Relaxed structures from a DFT study of a free-standing 1.24 nm thick (111) film of Cu (Fm-3m); 6 atomic layers, with 9 O atoms/nm² adsorbed in an ordered layer on the top face

They can include metastable forms, forms that only their symmetry keeps from distorting, and reference structures, such as a clean host or a free molecule. Many lattices were held, and may come from another functional.

A film (12 Cu and 1 O atoms), relaxed in PBEsol:
13
Lattice="3.7926 2.1896 0 -1.2642 2.1896 0 0 0 25.3" pbc="T T F"
Cu 0.025 1.47 7.56
Cu 1.285 3.657 7.558
Cu 0.035 2.931 9.597
Cu 2.563 2.931 9.599
Cu -1.213 2.197 11.648
Cu 1.314 2.195 11.653
Cu 0.062 1.454 13.71
Cu 1.334 3.647 13.71
Cu 0.08 2.913 15.735
Cu 2.617 2.918 15.791
Cu 1.381 2.194 17.765
Cu 2.536 4.318 17.932
O 0.157 1.484 18.955

A film (12 Cu and 1 O atoms), relaxed in PBEsol:
13
Lattice="3.7926 2.1896 0 -1.2642 2.1896 0 0 0 25.3" pbc="T T F"
Cu 0.021 1.468 7.52
Cu 1.29 3.66 7.525
Cu 0.022 2.928 9.56
Cu 2.552 2.929 9.56
Cu -1.255 2.19 11.617
Cu 1.277 2.193 11.611
Cu -0.002 1.454 13.676
Cu 1.253 3.639 13.675
Cu 2.512 2.906 15.697
Cu -0.01 2.909 15.76
Cu 2.525 4.373 17.73
Cu 1.15 2.119 17.903
O 1.3 3.666 18.922

A film (12 Cu and 1 O atoms, net moment 0.5 μB), relaxed in r2SCAN:
13
Lattice="3.7926 2.1896 0 -1.2642 2.1896 0 0 0 25.3" pbc="T T F"
Cu 0.007 1.459 7.49
Cu 1.274 3.651 7.493
Cu 0.008 2.92 9.541
Cu 2.538 2.92 9.54
Cu -1.26 2.188 11.607
Cu 1.271 2.189 11.603
Cu 0.005 1.458 13.679
Cu 1.26 3.643 13.679
Cu 2.526 2.914 15.711
Cu 0.003 2.917 15.774
Cu -1.255 2.191 17.755
Cu 1.152 2.12 17.94
O 1.314 3.674 18.947

A film (12 Cu and 1 O atoms), relaxed in PBEsol:
13
Lattice="3.7926 2.1896 0 -1.2642 2.1896 0 0 0 25.3" pbc="T T F"
Cu -0.084 1.414 7.569
Cu 2.443 1.413 7.567
Cu 1.176 0.682 9.603
Cu 2.44 2.871 9.608
Cu 1.163 2.134 11.655
Cu 3.699 2.138 11.662
Cu -0.102 1.404 13.734
Cu 2.424 1.402 13.706
Cu 1.177 0.682 15.773
Cu 2.412 2.855 15.766
Cu 3.654 2.113 17.777
Cu 1.241 2.179 17.987
O 1.066 0.618 18.992

A film (12 Cu and 1 O atoms), relaxed in r2SCAN:
13
Lattice="3.7926 2.1896 0 -1.2642 2.1896 0 0 0 25.3" pbc="T T F"
Cu -0.079 1.417 7.537
Cu 2.448 1.416 7.537
Cu 1.181 0.685 9.581
Cu 2.446 2.875 9.588
Cu 1.163 2.134 11.644
Cu 3.699 2.138 11.653
Cu -0.113 1.397 13.734
Cu 2.413 1.396 13.705
Cu 1.168 0.677 15.78
Cu 2.402 2.849 15.778
Cu 3.658 2.114 17.788
Cu 1.26 2.19 18.057
O 1.064 0.617 19.016

A film (12 Cu and 1 O atoms, net moment 0.6 μB), relaxed in r2SCAN:
13
Lattice="3.7926 2.1896 0 -1.2642 2.1896 0 0 0 25.3" pbc="T T F"
Cu -0.074 1.42 7.536
Cu 2.453 1.419 7.532
Cu 1.184 0.686 9.58
Cu 2.448 2.876 9.585
Cu 1.161 2.133 11.645
Cu 3.696 2.137 11.651
Cu -0.116 1.395 13.737
Cu 2.409 1.394 13.711
Cu 1.165 0.675 15.788
Cu 2.402 2.849 15.787
Cu 3.656 2.114 17.812
Cu 1.253 2.186 18.017
O 1.071 0.621 19.017
